Relaxed structures: amorphous Si74Ba15B11 oxide

A learned potential made each cell by melting and quenching, and DFT then relaxed it at 0 K.

A cell of the glass, with its volume free (B4Ba5O63Si26), relaxed in r2SCAN+rVV10:
98
Lattice="11.2562 0 0 0 11.2562 0 0 0 11.2562" pbc="T T T"
O 2.544 11.175 0.108
Si 9.478 4.84 0.15
Si 6.963 9.53 0.21
O 8.069 10.638 0.311
O 3.308 2.323 0.44
O 5.501 6.617 0.533
O 8.126 5.603 0.647
Si 3.404 3.902 0.705
O 1.929 4.49 1.022
O 10.585 5.025 1.316
Ba 9.752 8.623 1.707
O 6.343 9.181 1.689
Si 0.571 4.082 1.847
O 0.227 2.538 1.905
Ba 8.88 1.424 1.994
O 4.364 4.026 2.003
O 0.977 7.977 2.174
Ba 2.104 0.788 2.566
Si 6.854 9.749 3.136
O 8.289 10.428 3.109
O 8.197 3.797 3.323
O 0.822 4.675 3.388
Si 4.56 3.484 3.506
O 4.622 1.84 3.557
O 5.591 10.689 3.597
B 7.161 4.519 3.691
Si 1.279 8.497 3.658
O 7.33 5.927 3.85
O 1.474 10.072 3.757
O 5.9 4.082 4.102
O 6.966 8.472 4.139
O 3.213 3.834 4.335
Si 5.458 0.763 4.48
O 2.436 7.636 4.458
O 11.117 8.085 4.525
Si 1.651 3.995 4.616
O 6.95 1.342 4.676
O 4.926 6.897 4.659
Si 6.52 7.053 4.717
O 9.645 1.517 4.795
O 0.966 2.519 4.833
Ba 9.809 5.432 4.868
Si 3.729 7.713 5.405
Si 8.222 1.405 5.664
Si 10.936 2.007 5.717
B 10.626 8.61 5.701
O 4.184 9.243 5.671
O 4.635 0.506 5.85
O 1.382 4.972 5.864
O 9.378 8.09 5.995
O 7.125 6.905 6.232
O 8.373 0.054 6.533
O 10.348 3.307 6.492
O 0.016 9.459 6.517
O 0.128 0.791 6.624
O 8.044 2.69 6.598
Si 3.912 10.508 6.631
O 3.581 7.028 6.847
O 2.346 10.775 6.829
Si 8.156 7.849 7.055
Si 0.789 10.694 7.226
B 9.104 3.207 7.419
Si 1.163 4.863 7.48
O 7.402 9.167 7.547
O 11.038 5.713 7.661
O 1.37 3.295 7.829
O 8.768 4.543 7.84
Si 8.017 10.627 7.948
O 4.574 10.289 8.087
Si 2.888 7.076 8.309
O 8.835 7.088 8.301
O 2.246 5.573 8.41
O 9.429 2.323 8.53
Si 9.64 5.709 8.492
O 1.918 8.257 8.625
O 6.856 0.199 8.702
O 0.545 10.782 8.82
O 9.29 10.332 8.86
B 1.376 2.673 9.045
O 2.351 1.788 9.322
Si 5.455 10.906 9.297
O 4.037 7.011 9.514
O 6.464 5.834 9.778
O 0.364 2.993 9.932
Si 10.534 10.638 9.864
O 4.664 0.868 9.989
Si 10.123 2.346 9.961
O 9.981 5.585 10.068
Si 4.915 5.979 10.361
O 5.732 9.746 10.407
O 10.252 0.858 10.567
Si 3.17 1.137 10.57
O 4.07 4.647 10.696
O 10.889 9.572 10.983
O 9.268 3.256 11.064
O 7.67 8.042 11.069
Ba 2.109 8.714 11.107
Si 7.036 6.562 11.16

A cell of the glass, with its volume free (B4Ba5O63Si26), relaxed in r2SCAN+rVV10:
98
Lattice="11.5024 0 0 0 11.5024 0 0 0 11.5024" pbc="T T T"
Si 0.268 8.746 0.004
O 1.02 2.742 0.097
O 10.065 0.048 0.215
O 5.496 0.761 0.347
O 1.824 8.825 0.405
Ba 8.343 7.526 0.802
Ba 8.251 2.407 0.942
Si 2.412 2.874 0.903
O 4.236 8.048 0.911
O 10.892 9.286 1.318
Si 2.743 8.097 1.513
O 7.604 9.883 1.567
Si 10.656 10.887 1.577
B 5.397 1.151 1.662
O 2.687 1.566 1.826
O 2.16 6.617 1.767
O 0.571 0.048 1.912
O 8.744 4.93 1.897
O 11.44 5.105 1.875
O 2.398 4.074 2.009
O 5.866 2.325 2.099
Si 1.449 5.339 2.4
O 4.878 0.201 2.555
Si 10.061 4.752 2.726
O 9.619 11.253 2.738
Si 1.63 0.827 2.804
O 2.644 8.871 2.925
Si 8.192 10.434 2.896
O 10.183 3.13 3.147
O 7.262 0.043 3.677
O 0.99 1.995 3.722
O 2.395 11.334 3.794
Si 5.686 11.259 3.862
O 1.422 5.387 4.03
O 8.555 9.249 3.968
Ba 4.222 3.083 4.092
O 10.296 5.585 4.141
O 5.434 9.699 4.216
Si 2.205 9.77 4.178
Si 11.072 2.481 4.356
O 0.694 9.505 4.682
O 10.3 1.232 4.985
Si 0.126 5.233 5.029
O 5.141 0.629 5.154
O 4.644 5.067 5.347
O 11.465 3.649 5.42
O 3.128 9.521 5.462
Si 4.712 9.256 5.602
Si 8.726 9.312 5.558
O 4.895 7.723 5.886
O 10.135 8.669 6.006
O 8.706 10.863 6.137
Si 5.281 6.183 6.236
O 7.545 8.458 6.236
Si 0.044 9.447 6.181
O 0.361 6.129 6.312
O 6.923 6.128 6.266
Si 9.947 0.432 6.35
B 4.997 0.205 6.488
O 11.237 10.97 6.693
O 5.199 10.341 6.758
B 7.587 7.186 6.897
O 0.931 8.557 7.189
O 4.652 1.139 7.363
O 9.562 1.631 7.363
Si 0.805 6.988 7.614
O 4.888 6.141 7.843
O 2.248 6.456 8.117
O 8.05 7.119 8.116
O 11.16 6.809 8.712
B 4.814 1.308 8.785
Ba 7.184 9.545 8.8
Si 3.664 6.381 8.888
Si 9.661 1.705 9.008
O 4.855 2.777 9.051
O 9.637 0.062 9.222
Ba 7.242 4.953 9.168
O 6.022 0.513 9.294
O 2.123 3.19 9.253
O 11.161 2.26 9.367
O 3.775 0.697 9.708
O 8.569 2.548 9.791
Si 3.622 3.468 9.828
O 3.829 7.718 9.778
O 3.823 5.088 9.852
Si 0.707 3.251 10.059
Si 10.778 6.11 10.138
O 0.227 4.78 10.198
O 11.501 9.836 10.331
O 9.261 5.781 10.414
Si 10.001 10.529 10.4
Si 5.016 0.01 10.508
O 8.953 9.358 10.493
O 6.292 7.572 10.7
O 5.006 9.897 10.653
Si 4.883 8.269 10.92
O 11.296 7.232 11.25
O 3.648 3.09 11.418

A cell of the glass, with its volume free (B4Ba6O64Si26), relaxed in r2SCAN+rVV10:
100
Lattice="11.5445 0 0 0 11.5445 0 0 0 11.5445" pbc="T T T"
O 5.135 0.774 0.308
O 9.108 6.053 0.326
Si 3.627 6.355 0.305
O 5.644 9.704 0.371
O 8.278 10.772 0.464
O 0.778 7.572 0.741
Si 5.966 8.218 0.975
O 4.628 7.347 1.131
Si 9.723 2.48 1.169
Si 5.305 11.042 1.244
O 8.917 3.856 1.278
O 2.558 5.732 1.326
B 8.896 5.234 1.39
O 11.216 2.647 1.813
Si 1.272 6.554 1.938
Si 8.125 11.383 1.918
O 8.972 1.246 1.988
O 0.136 5.313 2.111
O 4.027 10.596 2.105
O 1.298 10.915 2.347
O 6.531 11.5 2.257
O 6.771 8.471 2.365
O 8.6 5.765 2.596
O 3.051 1.29 2.812
Si 0.165 3.876 2.82
Si 2.74 11.193 2.906
O 8.661 10.293 3.039
O 1.547 7.324 3.26
O 1.632 3.472 3.356
Si 7.661 9.081 3.572
Si 2.514 2.282 3.962
O 10.614 3.678 4.008
Si 8.259 6.239 4.079
O 8.606 7.867 4.149
O 6.677 6.081 4.301
Ba 10.481 0.853 4.422
O 3.039 10.844 4.49
O 3.882 2.883 4.631
O 6.719 9.692 4.736
Ba 11.476 8.073 4.837
O 4.214 5.516 4.905
O 5.014 8.059 5.013
O 8.015 0.996 5.136
O 1.687 1.422 5.081
O 9.105 5.441 5.183
Si 5.426 6.54 5.22
Ba 5.559 0.698 5.285
Si 10.525 4.606 5.392
O 0.517 10.627 5.419
O 0.185 5.575 5.515
B 5.606 9.218 5.507
Si 1.928 11.35 5.617
Si 4.104 4.104 5.671
B 8.348 0.468 6.344
O 5.539 3.779 6.422
O 10.37 3.379 6.516
O 5.179 9.928 6.519
O 2.902 4.076 6.706
O 9.541 11.5 6.658
O 5.865 6.34 6.785
O 2.447 11.272 7.11
O 7.269 0.468 7.308
Si 6.207 4.894 7.449
O 11.407 8.034 7.418
O 7.798 4.728 7.611
B 11.029 3.002 7.658
O 1.429 5.92 7.922
O 0.754 3.341 7.987
Si 1.959 4.418 7.963
Ba 11.396 10.486 8.043
O 10.308 5.658 8.126
Si 0.04 6.712 8.266
O 10.399 2.125 8.542
Si 8.871 5.244 8.726
Ba 3.742 9.794 8.713
Si 7.223 0.297 8.909
O 5.454 4.792 8.855
O 5.641 0.349 9.305
O 2.862 4.214 9.294
O 8.231 6.522 9.468
O 7.872 10.456 9.456
O 7.982 1.561 9.598
Si 9.338 2.414 9.733
O 9.038 3.998 9.75
Si 4.363 4.199 9.89
O 0.207 7.013 9.863
O 3.163 0.433 10.13
O 4.762 2.682 10.206
O 1.46 9.353 10.239
Si 4.583 1.089 10.351
O 10.349 10.889 10.365
O 2.836 7.192 10.685
Si 8.975 10.183 10.652
Si 1.286 7.848 10.76
Si 8.382 7.163 10.941
O 9.145 8.575 10.867
O 9.99 2.048 11.185
O 4.468 5.138 11.196
Ba 0.985 0.067 11.498
O 6.885 7.417 11.48

A cell of the glass, with its volume free (B4Ba5O65Si27), relaxed in r2SCAN+rVV10:
101
Lattice="11.7355 0 0 0 11.7355 0 0 0 11.7355" pbc="T T T"
B 6.332 1.33 0.147
O 5.179 2.358 0.232
Si 6.325 8.371 0.254
O 10.038 2.79 0.411
Si 9.055 1.44 0.499
O 7.553 2.112 0.461
Si 8.738 6.817 0.631
Si 3.496 8.857 0.573
O 8.832 5.178 0.675
O 7.084 6.996 0.738
O 1.818 3.983 0.916
O 6.096 0.293 1.076
O 4.044 10.287 1.141
O 1.001 10.633 1.195
Si 9.813 4.075 1.338
O 6.514 9.478 1.412
Ba 10.215 10.193 1.473
Ba 6.069 4.462 1.59
O 11.17 4.835 1.777
O 9.519 7.559 1.79
O 2.851 8.061 1.842
Si 5.508 10.747 1.809
Si 0.996 4.543 2.144
O 9.194 1.032 2.163
O 4.138 5.733 2.36
O 9.061 3.624 2.732
O 1.482 5.989 2.696
Si 2.991 6.712 2.784
Si 8.685 2.11 3.235
O 1.038 3.393 3.27
O 7.068 2.066 3.443
O 5.257 10.828 3.369
Ba 2.394 10.394 3.524
O 11.568 9.446 3.938
Ba 10.787 6.906 3.96
O 2.989 7.374 4.29
B 6.449 2.682 4.494
O 6.571 4.056 4.575
O 9.36 1.798 4.655
Si 1.135 3.304 4.876
O 1.862 1.929 5.244
O 4.957 5.966 5.203
B 11.442 9.57 5.285
O 5.729 1.935 5.371
O 11.34 3.395 5.44
O 1.938 4.61 5.376
Si 3.951 7.191 5.631
O 3.363 11.552 5.682
Si 6.063 5.024 5.829
Ba 5.723 10.686 5.808
Si 10.172 2.376 5.924
O 0.254 10.694 5.924
O 4.658 8.531 6.01
O 10.817 8.579 5.995
O 0.501 6.609 6.336
Si 2.665 1.042 6.382
O 7.25 5.938 6.395
O 10.784 1.141 6.708
Si 1.734 5.595 6.658
O 9.101 3.173 6.831
O 3.048 6.5 6.828
O 9.624 6.72 6.788
Si 5.288 2.386 6.904
O 5.56 3.979 6.963
O 3.742 2.037 7.125
Si 0.081 11.725 7.172
Si 11.097 7.382 7.296
O 1.528 0.649 7.484
Si 8.292 6.29 7.58
O 6.292 1.431 7.788
O 1.326 4.618 7.889
O 11.544 8.576 8.34
Si 9.141 3.569 8.42
O 7.8 7.521 8.51
O 11.169 11.133 8.507
O 8.422 5.007 8.557
O 11.163 6.247 8.619
O 10.693 3.649 8.866
Si 0.084 4.841 8.941
O 8.257 2.492 9.242
Si 6.741 1.917 9.308
Si 10.918 9.732 9.256
O 9.316 9.493 9.407
O 5.601 3.094 9.528
Si 8.325 8.302 9.829
O 3.554 1.354 10.103
B 2.238 1.105 10.435
O 0.777 4.729 10.406
O 6.467 0.855 10.472
O 1.778 11.576 10.481
Si 4.417 2.658 10.562
O 7.027 8.866 10.614
O 3.391 3.917 10.661
O 11.605 9.763 10.726
O 1.414 2.167 10.76
O 9.121 7.326 10.867
Si 1.826 3.708 11.068
O 2.376 9.132 11.197
Si 1.269 10.338 11.389
O 9.487 0.159 11.473
O 4.768 8.03 11.727

A cell of the glass, with its volume free (B4Ba6O66Si27), relaxed in r2SCAN+rVV10:
103
Lattice="11.5116 0 0 0 11.5116 0 0 0 11.5116" pbc="T T T"
O 1.196 4.566 0.037
O 9.587 0.216 0.134
Ba 4.264 8.525 0.205
O 7.965 2.097 0.536
O 7.154 9.438 0.526
O 5.983 3.871 0.574
Si 4.494 4.558 0.594
O 4.491 6.127 0.598
Si 6.332 2.286 0.691
Si 0.796 5.905 0.898
Ba 1.056 10.938 1.296
Si 8.973 1.192 1.526
O 10.838 5.829 1.545
O 3.713 3.773 1.838
O 10.588 1.434 1.887
O 5.494 10.71 1.903
O 2.206 8.872 2.012
Si 7.081 10.214 1.954
O 1.856 6.238 2.084
O 8.127 11.396 2.13
O 3.43 1.079 2.224
O 5.897 1.817 2.223
O 1.331 2.621 2.324
Si 4.941 0.564 2.599
Si 2.91 2.63 2.607
Si 10.034 6.077 2.926
Si 2.391 7.567 2.886
O 8.526 2.204 2.973
O 9.38 7.565 2.981
Si 0.096 1.837 3.114
O 9.035 4.815 3.078
O 7.264 9.114 3.108
O 3.958 7.414 3.338
O 0.669 0.528 3.789
Si 9.297 3.363 3.759
O 10.864 2.988 4.001
Si 8.472 8.479 4.015
O 5.083 0.406 4.194
O 3.234 2.868 4.205
O 11.042 5.93 4.179
O 1.576 7.576 4.339
B 4.482 8.197 4.35
O 4.127 9.53 4.429
O 9.281 9.683 4.733
Ba 6.07 2.929 4.76
O 6.415 5.277 4.882
O 1.848 4.976 4.958
Si 0.865 6.261 4.985
O 7.874 7.495 5.116
O 8.673 3.462 5.277
O 5.274 7.691 5.304
Si 4.766 10.758 5.349
Si 2.742 3.753 5.483
Si 6.528 6.688 5.548
Ba 1.311 10.349 5.785
O 6.228 10.379 5.921
O 4.023 4.307 6.289
Si 9.523 10.066 6.343
O 9.891 0.232 6.367
O 3.689 11.264 6.368
O 1.994 2.777 6.539
O 0.444 6.578 6.509
Si 8.84 3.91 6.809
O 10.772 9.319 6.912
O 9.58 5.33 7.027
O 6.631 6.624 7.196
O 8.146 9.979 7.19
B 6.869 10.514 7.16
B 4.681 3.768 7.414
O 5.046 2.499 7.48
O 7.385 4.083 7.499
Si 10.194 1.151 7.647
O 9.371 2.576 7.583
Si 11.063 5.735 7.552
O 0.192 4.264 7.689
Si 1.069 2.952 7.847
O 0.203 1.606 7.865
Si 6.541 5.352 8.142
O 6.334 11.167 8.203
O 5.074 4.733 8.348
O 1.658 10.867 8.271
Ba 3.861 0.532 8.806
O 9.661 0.468 9.026
O 11.089 6.485 8.977
Ba 7.179 1.812 9.18
O 1.439 8.399 9.176
O 1.871 3.12 9.257
O 2.078 5.802 9.45
O 7.232 5.628 9.59
Si 1.402 10.005 9.56
Si 0.953 6.981 9.709
O 6.698 8.01 9.893
O 8.94 9.699 10.099
B 7.435 6.82 10.166
Si 2.217 4.384 10.266
O 11.456 10.397 10.313
Si 9.935 10.972 10.292
O 2.525 10.267 10.706
O 3.676 3.993 10.782
Si 7.897 8.741 10.8
O 8.452 7.19 11.044
O 5.6 1.405 11.096
O 0.765 7.117 11.317

A cell of the glass, with its volume free (B4Ba5O65Si27), relaxed in r2SCAN+rVV10:
101
Lattice="11.2625 0 0 0 11.2625 0 0 0 11.2625" pbc="T T T"
B 4.967 2.984 0.411
O 4.054 4.06 0.437
Si 3.195 10.084 0.406
Ba 9.691 6.033 0.647
Si 0.714 0.07 0.67
O 2.328 0.158 0.693
Si 2.49 4.434 0.657
O 8.158 10.504 0.816
O 7.077 6.22 0.912
Ba 8.097 2.415 1.036
O 11.212 1.362 1.226
O 2.35 5.938 1.284
Si 6.278 7.512 1.34
O 0.305 9.993 1.487
O 5.233 2.37 1.638
O 1.7 3.358 1.57
O 10.281 3.757 1.577
O 3.951 9.692 1.761
O 9.517 8.493 1.872
Si 0.221 2.803 1.999
O 4.917 7.277 2.194
Si 8.318 9.564 2.156
O 0.392 7.338 2.341
O 7.01 8.654 2.264
Si 11.004 8.839 2.471
Si 1.842 6.651 2.647
Si 4.113 8.528 2.861
Si 5.15 2.838 3.206
O 2.656 7.927 3.202
O 8.751 10.526 3.342
O 4.072 4.033 3.396
O 6.676 3.342 3.488
O 0.258 2.377 3.563
O 1.86 5.506 3.782
O 8.923 2.28 3.941
O 10.864 9.365 3.976
O 4.826 1.563 4.105
O 4.806 9.164 4.132
B 9.721 10.293 4.427
Si 3.117 4.758 4.498
Si 10.374 1.866 4.597
O 10.385 0.261 4.843
Si 7.725 3.07 4.753
O 2.871 0.025 5.03
O 8.348 4.517 5.195
O 3.977 5.887 5.272
Si 4.197 0.779 5.38
O 2.537 3.669 5.501
O 9.081 9.623 5.54
Si 5.088 9.387 5.7
O 8.423 7.007 5.827
O 7.068 2.317 5.965
O 10.541 2.669 5.977
O 6.518 8.709 5.967
O 5.302 10.979 6.013
O 6.168 5.574 6.107
Si 8.095 8.553 6.192
Ba 1.152 10.127 6.238
Si 7.791 5.579 6.261
B 4.889 5.997 6.282
O 3.88 8.707 6.538
O 4.056 1.854 6.652
Si 2.688 2.734 6.814
O 1.38 1.829 6.961
Si 10.999 2.374 7.528
O 4.504 6.469 7.506
O 8.087 5.238 7.841
O 8.297 8.736 7.803
O 10.664 0.808 7.902
O 9.45 3.005 8.149
O 2.92 3.741 8.1
O 10.414 7.207 8.134
Si 3.813 7.896 8.055
Ba 6.688 1.522 8.153
O 1.033 5.653 8.204
O 2.268 8.57 8.383
O 10.694 9.69 8.542
Si 9.629 8.475 8.663
O 5.114 8.711 8.694
O 0.483 3.136 8.792
Si 1.589 4.293 8.888
Si 9.052 4.37 8.917
B 11.227 6.305 8.922
Si 10.55 11.169 9.18
O 10.266 5.328 9.485
O 3.435 6.99 9.636
O 9.053 0.115 9.827
O 6.79 10.318 9.833
Ba 5.76 5.423 9.874
Si 2.043 7.824 9.868
O 0.591 7.118 10.064
Si 5.478 9.38 10.085
O 8.138 4.098 10.214
O 8.993 8.706 10.21
O 0.352 11.257 10.357
O 1.862 4.503 10.455
Si 8.245 10.139 10.507
O 5.694 2.724 10.593
O 4.331 10.412 10.561
O 2.248 8.882 11.109
O 5.868 8.26 11.177
